Relaxed structures: Pm-3m PbTiO3(100) on Pbam PbZrO3(100)

6 cells of PbTiO3(100) on 1 of PbZrO3(100), with [010] along [001]; the film is strained by +4.2% and +0.1% in the plane and −1.3% along its normal. The learned potential PET-MAD placed the film on the substrate, for up to three pairs of terminations. DFT then relaxed up to 6 Å on each side of the interface, with the rest of the substrate held and the rest of the film rigid, and the same atoms of each slab alone.

The interface (174 O, 58 Pb, 30 Ti and 28 Zr atoms), relaxed in r2SCAN+rVV10:
290
Lattice="8.193 0 0 0 11.8044 0 0 0 56" pbc="T T F"
O 0.007 1.377 7.618
O 4.104 1.502 7.673
Zr 2.041 1.475 8.211
Zr 6.163 1.473 8.21
Pb 8.182 10.057 8.295
Pb 4.089 4.586 8.485
O 2.058 3.02 9.322
O 6.141 3.011 9.33
O 6.246 11.742 9.407
O 1.964 11.758 9.422
O 2.587 5.87 9.614
O 5.597 5.867 9.614
O 1.409 8.964 9.597
O 6.775 8.955 9.597
Pb 8.192 7.52 10.696
Pb 4.096 7.162 10.761
O 4.095 3.99 10.96
Zr 1.996 4.463 10.998
Zr 6.194 4.461 10.997
O 8.192 4.584 10.955
Zr 2.071 10.354 10.97
Zr 6.12 10.352 10.972
O 4.096 9.983 11.091
Pb 8.191 1.55 11.239
Pb 4.093 1.709 11.308
O 0 10.818 11.383
O 1.896 2.721 12.228
O 6.296 2.724 12.232
O 2.292 5.879 12.483
O 5.897 5.881 12.481
O 1.703 8.872 12.499
O 6.491 8.872 12.498
O 2.407 11.7 12.544
O 5.786 11.702 12.54
O 0 1.11 13.619
Pb 4.096 10.354 13.632
Pb 0 10.284 13.674
O 4.096 1.858 13.761
Zr 2.051 7.371 13.863
Zr 6.142 7.371 13.863
Zr 2.051 1.469 13.963
Zr 6.142 1.469 13.963
O 4.096 7.76 14.065
Pb 0 4.382 14.152
Pb 4.096 4.452 14.195
O 0 7.013 14.207
O 1.786 3.086 15.201
O 6.407 3.086 15.201
O 2.232 0 15.383
O 5.961 0 15.383
O 2.439 5.902 15.383
O 5.754 5.902 15.383
O 1.786 8.718 15.565
O 6.407 8.718 15.565
O 0 4.792 16.559
Pb 0 7.422 16.615
Pb 4.096 7.352 16.572
O 4.096 4.045 16.702
Zr 2.051 10.335 16.803
Zr 6.142 10.335 16.803
Zr 2.051 4.433 16.903
Zr 6.142 4.433 16.903
O 4.096 9.947 17.005
Pb 0 1.52 17.092
Pb 4.096 1.45 17.135
O 0 10.694 17.148
O 1.786 2.816 18.142
O 6.407 2.816 18.142
O 2.439 0 18.323
O 5.754 0 18.323
O 2.232 5.902 18.323
O 5.961 5.902 18.323
O 1.786 8.989 18.505
O 6.407 8.989 18.505
O 0 1.11 19.499
Pb 4.096 10.354 19.512
O 4.096 1.858 19.642
Pb 0 10.284 19.555
Zr 2.051 7.371 19.744
Zr 6.142 7.371 19.744
Zr 2.051 1.469 19.843
Zr 6.142 1.469 19.843
O 4.096 7.76 19.945
Pb 0 4.382 20.032
Pb 4.096 4.452 20.075
O 0 7.013 20.088
O 1.786 3.086 21.082
O 6.407 3.086 21.082
O 2.232 0 21.264
O 5.961 0 21.264
O 2.439 5.902 21.264
O 5.754 5.902 21.264
O 1.786 8.718 21.445
O 6.407 8.718 21.445
O 0 4.792 22.44
Pb 0 7.422 22.495
Pb 4.096 7.352 22.452
O 4.096 4.045 22.582
Zr 2.051 10.335 22.684
Zr 6.142 10.335 22.684
Zr 2.051 4.433 22.784
Zr 6.142 4.433 22.784
Pb 4.091 1.341 22.927
O 4.096 9.947 22.885
Pb 0.013 1.468 23.043
O 0.001 10.596 23.052
O 2.383 0.127 24.072
O 5.799 0.115 24.08
O 2.265 5.965 24.141
O 1.67 2.937 24.158
O 6.522 2.926 24.151
O 5.929 5.953 24.153
O 1.94 9.119 24.469
O 6.26 9.111 24.46
O 0 0.952 25.322
Pb 4.105 10.065 25.347
Pb 0.004 10.225 25.426
O 4.096 1.81 25.583
Zr 2.09 1.44 25.698
Zr 6.1 1.445 25.675
Zr 2.01 7.344 25.655
Zr 6.194 7.345 25.673
O 4.101 7.792 25.661
Pb 4.118 4.61 25.801
O 0.008 7.351 25.765
Pb 0.009 4.271 25.885
O 1.409 2.858 26.986
O 6.738 2.887 26.97
O 2.602 5.886 26.972
O 5.588 5.895 26.98
O 1.956 0.03 27.24
O 6.316 0.07 27.273
O 2.206 8.726 27.444
O 6.051 8.746 27.414
Pb 8.135 1.709 28.236
Pb 4.065 7.093 28.151
Zr 2.113 10.338 28.501
Zr 6.201 10.329 28.496
O 0.054 10.503 29.007
O 4.152 10.456 28.988
O 2.068 10.521 30.709
O 6.156 10.556 30.693
O 4.106 0.766 30.914
O 6.208 2.667 30.92
O 4.118 4.619 30.901
Ti 0.195 10.667 30.944
Ti 4.304 10.723 30.918
O 0.016 4.639 30.978
O 2.037 6.607 31.028
O 6.184 6.596 31.021
O 0 8.522 31.003
O 0.044 0.687 31.087
O 1.988 2.677 31.062
Ti 4.448 2.756 31.073
Ti 0.239 6.694 31.11
Ti 4.415 6.678 31.122
O 4.151 8.523 31.065
Ti 0.2 2.8 31.163
Pb 2.384 4.709 32.617
Pb 2.459 8.654 32.735
Pb 2.426 0.835 32.794
Pb 6.526 8.658 32.814
O 4.072 10.589 32.831
O 4.174 2.683 32.884
Pb 6.484 4.761 32.886
O 4.11 6.529 32.932
O 8.184 6.589 32.933
O 8.152 10.504 32.878
Pb 6.545 0.743 32.969
O 8.126 2.713 32.961
O 0.001 0.716 34.824
O 4.099 0.718 34.847
O 4.106 8.588 34.821
Ti 4.322 10.609 34.847
Ti 0.266 2.742 34.91
O 2.076 2.677 34.865
O 6.166 2.67 34.904
Ti 4.346 2.757 34.896
O 4.147 4.639 34.904
O 0.011 4.658 34.889
O 2.079 6.633 34.906
O 6.157 6.624 34.876
Ti 0.279 6.66 34.9
Ti 4.338 6.669 34.89
O 0.006 8.588 34.871
Ti 0.266 10.565 34.854
O 2.066 10.56 34.872
O 6.139 10.577 34.852
Pb 2.169 0.728 36.795
Pb 6.265 0.728 36.795
O 0.12 2.695 36.795
O 4.217 2.695 36.795
Pb 2.169 4.662 36.795
Pb 6.265 4.662 36.795
O 0.12 6.63 36.795
O 4.217 6.63 36.795
Pb 2.169 8.597 36.795
Pb 6.265 8.597 36.795
O 0.12 10.565 36.795
O 4.217 10.565 36.795
O 0.12 0.728 38.733
O 4.217 0.728 38.733
Ti 0.12 2.695 38.733
O 2.169 2.695 38.733
Ti 4.217 2.695 38.733
O 6.265 2.695 38.733
O 0.12 4.662 38.733
O 4.217 4.662 38.733
Ti 0.12 6.63 38.733
O 2.169 6.63 38.733
Ti 4.217 6.63 38.733
O 6.265 6.63 38.733
O 0.12 8.597 38.733
O 4.217 8.597 38.733
Ti 0.12 10.565 38.733
O 2.169 10.565 38.733
Ti 4.217 10.565 38.733
O 6.265 10.565 38.733
Pb 2.169 0.728 40.672
Pb 6.265 0.728 40.672
O 0.12 2.695 40.672
O 4.217 2.695 40.672
Pb 2.169 4.662 40.672
Pb 6.265 4.662 40.672
O 0.12 6.63 40.672
O 4.217 6.63 40.672
Pb 2.169 8.597 40.672
Pb 6.265 8.597 40.672
O 0.12 10.565 40.672
O 4.217 10.565 40.672
O 0.12 0.728 42.61
O 4.217 0.728 42.61
Ti 0.12 2.695 42.61
O 2.169 2.695 42.61
Ti 4.217 2.695 42.61
O 6.265 2.695 42.61
O 0.12 4.662 42.61
O 4.217 4.662 42.61
Ti 0.12 6.63 42.61
O 2.169 6.63 42.61
Ti 4.217 6.63 42.61
O 6.265 6.63 42.61
O 0.12 8.597 42.61
O 4.217 8.597 42.61
Ti 0.12 10.565 42.61
O 2.169 10.565 42.61
Ti 4.217 10.565 42.61
O 6.265 10.565 42.61
Pb 2.439 0.743 44.504
Pb 6.535 0.743 44.504
O 4.095 2.69 44.546
O 8.191 2.69 44.546
Pb 2.439 4.678 44.504
Pb 6.535 4.678 44.504
O 4.095 6.625 44.546
O 8.191 6.625 44.546
Pb 2.439 8.613 44.504
Pb 6.535 8.613 44.504
O 4.095 10.559 44.546
O 8.191 10.559 44.546
O 4.057 0.724 46.513
O 8.153 0.724 46.513
Ti 0.295 2.704 46.537
O 2.078 2.687 46.505
Ti 4.392 2.704 46.537
O 6.174 2.687 46.505
O 4.057 4.659 46.513
O 8.153 4.659 46.513
Ti 0.295 6.639 46.537
O 2.078 6.622 46.505
Ti 4.392 6.639 46.537
O 6.174 6.622 46.505
O 4.057 8.593 46.513
O 8.153 8.593 46.513
Ti 0.295 10.573 46.537
O 2.078 10.557 46.505
Ti 4.392 10.573 46.537
O 6.174 10.557 46.505
Pb 2.671 0.738 48.367
Pb 6.768 0.738 48.367
O 4.035 2.69 48.386
O 8.132 2.69 48.386
Pb 2.671 4.673 48.367
Pb 6.768 4.673 48.367
O 4.035 6.625 48.386
O 8.132 6.625 48.386
Pb 2.671 8.608 48.367
Pb 6.768 8.608 48.367
O 4.035 10.56 48.386
O 8.132 10.56 48.386

The strained slab of Pm-3m PbTiO3(100) alone (90 O, 30 Pb and 30 Ti atoms), relaxed in r2SCAN+rVV10:
150
Lattice="8.193 0 0 0 11.8044 0 0 0 30.72" pbc="T T F"
O 4.115 0.697 6.609
O 6.208 2.661 6.647
O 4.115 4.632 6.609
O 6.208 6.597 6.649
O 4.115 8.567 6.609
O 6.208 10.53 6.647
O 0.018 0.686 6.739
O 0.017 4.62 6.739
O 0.018 8.554 6.741
O 1.97 2.667 6.773
Ti 4.457 2.695 6.803
O 1.971 6.601 6.773
Ti 4.456 6.63 6.803
O 1.97 10.536 6.771
Ti 4.457 10.565 6.803
Ti 0.142 2.768 6.867
Ti 0.142 6.701 6.867
Ti 0.141 10.638 6.867
Pb 2.344 0.75 8.23
Pb 2.345 4.684 8.231
Pb 2.342 8.62 8.229
O 4.215 2.66 8.598
O 4.214 6.595 8.598
O 4.215 10.53 8.598
O 8.138 2.676 8.683
O 8.138 6.609 8.683
Pb 6.47 8.64 8.746
O 8.138 10.546 8.683
Pb 6.469 0.772 8.751
Pb 6.468 4.707 8.751
O 0.012 0.716 10.614
O 4.16 0.697 10.617
Ti 0.302 2.706 10.648
O 2.098 2.683 10.647
O 6.157 2.677 10.627
Ti 4.315 2.76 10.628
O 4.16 4.631 10.617
O 0.012 4.65 10.615
Ti 0.302 6.641 10.648
O 2.098 6.617 10.647
O 6.157 6.612 10.626
Ti 4.316 6.695 10.628
O 0.012 8.585 10.614
O 4.16 8.566 10.618
O 6.157 10.548 10.627
Ti 0.302 10.576 10.648
O 2.098 10.552 10.647
Ti 4.316 10.629 10.628
Pb 2.177 0.722 12.544
Pb 6.273 0.722 12.544
O 0.128 2.689 12.544
O 4.225 2.689 12.544
Pb 2.177 4.656 12.544
Pb 6.273 4.656 12.544
O 0.128 6.624 12.544
O 4.225 6.624 12.544
Pb 2.177 8.591 12.544
Pb 6.273 8.591 12.544
O 0.128 10.559 12.544
O 4.225 10.559 12.544
O 0.128 0.722 14.482
O 4.225 0.722 14.482
Ti 0.128 2.689 14.482
O 2.177 2.689 14.482
Ti 4.225 2.689 14.482
O 6.273 2.689 14.482
O 0.128 4.656 14.482
O 4.225 4.656 14.482
Ti 0.128 6.624 14.482
O 2.177 6.624 14.482
Ti 4.225 6.624 14.482
O 6.273 6.624 14.482
O 0.128 8.591 14.482
O 4.225 8.591 14.482
Ti 0.128 10.559 14.482
O 2.177 10.559 14.482
Ti 4.225 10.559 14.482
O 6.273 10.559 14.482
Pb 2.177 0.722 16.421
Pb 6.273 0.722 16.421
O 0.128 2.689 16.421
O 4.225 2.689 16.421
Pb 2.177 4.656 16.421
Pb 6.273 4.656 16.421
O 0.128 6.624 16.421
O 4.225 6.624 16.421
Pb 2.177 8.591 16.421
Pb 6.273 8.591 16.421
O 0.128 10.559 16.421
O 4.225 10.559 16.421
O 0.128 0.722 18.359
O 4.225 0.722 18.359
Ti 0.128 2.689 18.359
O 2.177 2.689 18.359
Ti 4.225 2.689 18.359
O 6.273 2.689 18.359
O 0.128 4.656 18.359
O 4.225 4.656 18.359
Ti 0.128 6.624 18.359
O 2.177 6.624 18.359
Ti 4.225 6.624 18.359
O 6.273 6.624 18.359
O 0.128 8.591 18.359
O 4.225 8.591 18.359
Ti 0.128 10.559 18.359
O 2.177 10.559 18.359
Ti 4.225 10.559 18.359
O 6.273 10.559 18.359
Pb 2.447 0.737 20.252
Pb 6.543 0.737 20.252
O 0.006 2.684 20.295
O 4.103 2.684 20.295
Pb 2.447 4.672 20.252
Pb 6.543 4.672 20.252
O 0.006 6.619 20.295
O 4.103 6.619 20.295
Pb 2.447 8.607 20.252
Pb 6.543 8.607 20.252
O 0.006 10.553 20.295
O 4.103 10.553 20.295
O 4.065 0.718 22.261
O 8.161 0.718 22.261
Ti 0.303 2.698 22.286
O 2.086 2.681 22.253
Ti 4.4 2.698 22.286
O 6.182 2.681 22.253
O 4.065 4.653 22.261
O 8.161 4.653 22.261
Ti 0.303 6.633 22.286
O 2.086 6.616 22.253
Ti 4.4 6.633 22.286
O 6.182 6.616 22.253
O 4.065 8.587 22.261
O 8.161 8.587 22.261
Ti 0.303 10.567 22.286
O 2.086 10.551 22.253
Ti 4.4 10.567 22.286
O 6.182 10.551 22.253
Pb 2.679 0.732 24.116
Pb 6.776 0.732 24.116
O 4.043 2.684 24.135
O 8.14 2.684 24.135
Pb 2.679 4.667 24.116
Pb 6.776 4.667 24.116
O 4.043 6.619 24.135
O 8.14 6.619 24.135
Pb 2.679 8.602 24.116
Pb 6.776 8.602 24.116
O 4.043 10.554 24.135
O 8.14 10.554 24.135

The interface (174 O, 58 Pb, 30 Ti and 28 Zr atoms), relaxed in r2SCAN+rVV10:
290
Lattice="8.193 0 0 0 11.8044 0 0 0 53.76" pbc="T T F"
O 0.011 1.425 6.511
O 4.096 1.377 6.574
Zr 2.069 1.296 7.126
Zr 6.126 1.264 7.114
Pb 8.155 4.048 7.269
Pb 4.178 4.566 7.329
Pb 8.129 7.485 7.975
O 6.296 2.93 8.093
O 1.898 2.95 8.138
O 2.515 5.718 8.312
O 5.842 5.673 8.291
O 2.061 11.709 8.402
O 6.102 11.785 8.489
O 6.601 8.797 8.595
O 1.728 8.575 8.82
O 0.02 4.567 9.489
Pb 3.655 7.378 9.462
O 4.118 3.993 9.709
Zr 2.071 4.438 9.935
Zr 6.157 10.19 9.875
Zr 1.995 10.26 9.896
Zr 6.132 4.52 9.962
O 4.073 9.98 10.049
Pb 8.167 1.464 10.21
Pb 4.146 1.39 10.252
O 8.188 10.736 10.321
O 6.383 2.796 11.155
O 1.809 2.853 11.207
O 2.296 5.982 11.249
O 2.432 0.032 11.365
O 5.747 0.02 11.381
O 5.976 5.851 11.421
O 6.354 9.026 11.623
O 1.865 9.049 11.657
O 0 1.11 12.548
Pb 0 10.284 12.604
Pb 4.096 10.354 12.561
O 4.096 1.858 12.691
Zr 2.051 7.371 12.792
Zr 6.142 7.371 12.792
Zr 2.051 1.469 12.892
Zr 6.142 1.469 12.892
O 4.096 7.76 12.994
Pb 0 4.382 13.081
Pb 4.096 4.452 13.124
O 0 7.013 13.137
O 1.786 3.086 14.131
O 6.407 3.086 14.131
O 2.232 0 14.312
O 5.961 0 14.312
O 2.439 5.902 14.312
O 5.754 5.902 14.312
O 1.786 8.718 14.494
O 6.407 8.718 14.494
O 0 4.792 15.488
Pb 0 7.422 15.544
Pb 4.096 7.352 15.501
O 4.096 4.045 15.631
Zr 2.051 10.335 15.733
Zr 6.142 10.335 15.733
Zr 2.051 4.433 15.833
Zr 6.142 4.433 15.833
O 4.096 9.947 15.934
Pb 0 1.52 16.021
Pb 4.096 1.45 16.064
O 0 10.694 16.077
O 1.786 2.816 17.071
O 6.407 2.816 17.071
O 2.439 0 17.253
O 5.754 0 17.253
O 2.232 5.902 17.253
O 5.961 5.902 17.253
O 1.786 8.989 17.434
O 6.407 8.989 17.434
O 0 1.11 18.429
Pb 4.096 10.354 18.441
Pb 0 10.284 18.484
O 4.096 1.858 18.571
Zr 2.051 7.371 18.673
Zr 6.142 7.371 18.673
Zr 2.051 1.469 18.773
Zr 6.142 1.469 18.773
O 4.096 7.76 18.875
Pb 0 4.382 18.962
Pb 4.096 4.452 19.004
O 0 7.013 19.017
O 1.786 3.086 20.011
O 6.407 3.086 20.011
O 2.232 0 20.193
O 5.961 0 20.193
O 2.439 5.902 20.193
O 5.754 5.902 20.193
O 1.786 8.718 20.375
O 6.407 8.718 20.375
O 0 4.792 21.369
Pb 0 7.422 21.424
Pb 4.096 7.352 21.382
O 4.096 4.045 21.512
Zr 2.051 10.335 21.613
Zr 6.142 10.335 21.613
Zr 2.051 4.433 21.713
Zr 6.142 4.433 21.713
O 4.096 9.947 21.815
Pb 4.066 1.41 21.897
Pb 8.145 1.544 21.937
O 0.007 10.621 22
O 1.694 2.836 22.97
O 6.51 2.914 23.049
O 2.165 6.036 23.002
O 6.04 6.012 23.019
O 2.479 0.046 23.081
O 5.674 0.084 23.061
O 1.946 9.036 23.4
O 6.342 9.09 23.394
O 8.156 1.01 24.233
Pb 4.09 10.365 24.255
Zr 6.154 7.337 24.448
Pb 0.023 10.306 24.36
Zr 2.109 7.293 24.53
Zr 1.973 1.474 24.634
O 4.022 1.988 24.631
Zr 6.075 1.546 24.71
O 4.176 7.784 24.833
O 0.059 7.331 24.909
Pb 8.003 4.204 25.039
O 6.564 2.924 25.982
O 1.565 2.951 25.952
O 2.659 5.812 25.955
O 2.164 11.676 25.954
O 6.041 11.736 26.005
O 6.094 6.126 26.142
Pb 3.559 3.787 26.424
O 2.051 8.623 26.463
O 6.38 8.769 26.523
Pb 4.167 7.144 27.026
Pb 7.878 7.179 27.117
Zr 2.113 10.34 27.354
Zr 6.203 10.483 27.448
O 4.16 10.324 27.888
O 0.085 10.448 27.892
O 2.139 10.417 29.595
O 2.129 2.613 29.706
O 4.202 4.63 29.71
O 6.284 10.477 29.655
O 4.172 0.633 29.826
O 0.037 4.532 29.764
O 2.107 6.531 29.809
Ti 0.051 10.284 29.823
Ti 4.003 10.317 29.845
O 0.053 0.716 29.865
Ti 0.334 2.528 29.918
O 6.055 2.577 29.919
O 6.391 6.554 29.922
O 0.112 8.486 29.932
O 4.221 8.46 29.921
Ti 4.148 2.458 29.96
Ti 0.032 6.358 30.015
Ti 3.876 6.427 29.977
Pb 6.206 0.575 31.327
Pb 6.09 4.453 31.336
Pb 5.99 8.337 31.549
O 4.197 10.478 31.731
O 0.235 2.637 31.763
O 4.079 2.643 31.759
O 0.225 6.455 31.825
O 4.2 6.497 31.781
O 0.213 10.503 31.751
Pb 1.955 0.464 31.863
Pb 1.885 8.399 31.902
Pb 2.026 4.406 31.968
O 0.185 0.613 33.714
O 4.211 0.622 33.747
O 6.287 2.56 33.734
O 2.214 6.521 33.746
O 0.168 8.473 33.699
O 4.249 8.486 33.719
O 2.228 10.444 33.708
Ti 4.086 10.367 33.698
Ti 8.09 10.411 33.723
Ti 4.08 2.471 33.755
Ti 8.099 2.53 33.752
O 2.21 2.586 33.752
O 0.182 4.531 33.764
O 4.191 4.549 33.766
Ti 4.067 6.416 33.761
Ti 8.093 6.446 33.772
O 6.285 6.502 33.76
O 6.292 10.446 33.755
Pb 2.113 0.592 35.661
Pb 6.209 0.592 35.661
O 0.065 2.559 35.661
O 4.161 2.559 35.661
Pb 2.113 4.527 35.661
Pb 6.209 4.527 35.661
O 0.065 6.494 35.661
O 4.161 6.494 35.661
Pb 2.113 8.461 35.661
Pb 6.209 8.461 35.661
O 0.065 10.429 35.661
O 4.161 10.429 35.661
O 0.065 0.592 37.599
O 4.161 0.592 37.599
Ti 0.065 2.559 37.599
O 2.113 2.559 37.599
Ti 4.161 2.559 37.599
O 6.209 2.559 37.599
O 0.065 4.527 37.599
O 4.161 4.527 37.599
Ti 0.065 6.494 37.599
O 2.113 6.494 37.599
Ti 4.161 6.494 37.599
O 6.209 6.494 37.599
O 0.065 8.461 37.599
O 4.161 8.461 37.599
Ti 0.065 10.429 37.599
O 2.113 10.429 37.599
Ti 4.161 10.429 37.599
O 6.209 10.429 37.599
Pb 2.113 0.592 39.538
Pb 6.209 0.592 39.538
O 0.065 2.559 39.538
O 4.161 2.559 39.538
Pb 2.113 4.527 39.538
Pb 6.209 4.527 39.538
O 0.065 6.494 39.538
O 4.161 6.494 39.538
Pb 2.113 8.461 39.538
Pb 6.209 8.461 39.538
O 0.065 10.429 39.538
O 4.161 10.429 39.538
O 0.065 0.592 41.476
O 4.161 0.592 41.476
Ti 0.065 2.559 41.476
O 2.113 2.559 41.476
Ti 4.161 2.559 41.476
O 6.209 2.559 41.476
O 0.065 4.527 41.476
O 4.161 4.527 41.476
Ti 0.065 6.494 41.476
O 2.113 6.494 41.476
Ti 4.161 6.494 41.476
O 6.209 6.494 41.476
O 0.065 8.461 41.476
O 4.161 8.461 41.476
Ti 0.065 10.429 41.476
O 2.113 10.429 41.476
Ti 4.161 10.429 41.476
O 6.209 10.429 41.476
Pb 2.383 0.608 43.369
Pb 6.479 0.608 43.369
O 4.039 2.554 43.412
O 8.136 2.554 43.412
Pb 2.383 4.542 43.369
Pb 6.479 4.542 43.369
O 4.039 6.489 43.412
O 8.136 6.489 43.412
Pb 2.383 8.477 43.369
Pb 6.479 8.477 43.369
O 4.039 10.424 43.412
O 8.136 10.424 43.412
O 4.001 0.588 45.378
O 8.098 0.588 45.378
Ti 0.24 2.568 45.403
O 2.022 2.552 45.371
Ti 4.336 2.568 45.403
O 6.119 2.552 45.371
O 4.001 4.523 45.378
O 8.098 4.523 45.378
Ti 0.24 6.503 45.403
O 2.022 6.486 45.371
Ti 4.336 6.503 45.403
O 6.119 6.486 45.371
O 4.001 8.458 45.378
O 8.098 8.458 45.378
Ti 0.24 10.438 45.403
O 2.022 10.421 45.371
Ti 4.336 10.438 45.403
O 6.119 10.421 45.371
Pb 2.616 0.602 47.233
Pb 6.712 0.602 47.233
Pb 2.616 4.537 47.233
Pb 6.712 4.537 47.233
Pb 2.616 8.472 47.233
Pb 6.712 8.472 47.233
O 3.979 2.554 47.252
O 8.076 2.554 47.252
O 3.979 6.489 47.252
O 8.076 6.489 47.252
O 3.979 10.424 47.252
O 8.076 10.424 47.252
